Relaxed point defects in Pt2HfSi (Cmcm)

Each is one defect in a periodic cell, named by the atoms that it adds and removes. Nearby atoms may have rearranged, and its site needn't be the most stable one. Unless it was free, the lattice is the bulk crystal's, which may come from another functional.

One Hf vacancy (Hf11Pt24Si12), relaxed in PBEsol:
47
Lattice="0 9.5706 0 5.736 -4.7853 -6.8572 -5.736 4.7853 -6.8572" pbc="T T T"
Pt 0 1.262 -13.388
Si 0 6.625 -12
Pt 0 1.262 -10.613
Pt -1.964 6.128 -10.604
Pt 1.964 6.128 -10.604
Pt 0 8.16 -9.994
Pt -1.931 3.45 -9.931
Pt 1.931 3.45 -9.931
Hf 0 5.334 -8.65
Hf 1.906 0.532 -8.591
Si 0 2.606 -8.598
Si 3.804 2.614 -8.576
Hf -3.83 5.318 -8.552
Hf 3.83 5.318 -8.552
Si -1.932 7.399 -8.567
Si 1.932 7.399 -8.567
Hf -1.906 10.103 -8.591
Si -3.804 12.184 -8.576
Pt 3.805 -1.335 -7.212
Pt -1.882 3.484 -7.175
Pt 1.882 3.484 -7.175
Pt -3.805 8.235 -7.212
Pt 0 8.243 -7.197
Pt 0 1.337 -6.534
Pt 3.772 1.343 -6.539
Pt -1.924 6.132 -6.516
Pt 1.924 6.132 -6.516
Pt -3.772 10.913 -6.539
Si 3.933 -2.502 -5.143
Hf 1.945 -0.535 -5.143
Si -1.895 2.193 -5.143
Si 1.895 2.193 -5.143
Hf -3.873 4.235 -5.143
Hf 3.873 4.235 -5.143
Hf 0 4.277 -5.143
Si 0 6.985 -5.143
Si -3.933 7.068 -5.143
Hf -1.945 9.036 -5.143
Pt 0 1.337 -3.751
Pt -1.924 6.132 -3.77
Pt 1.924 6.132 -3.77
Pt -1.882 3.484 -3.111
Pt 1.882 3.484 -3.111
Pt 0 8.243 -3.089
Si 0 2.606 -1.687
Hf 0 5.334 -1.636
Pt 0 8.16 -0.292
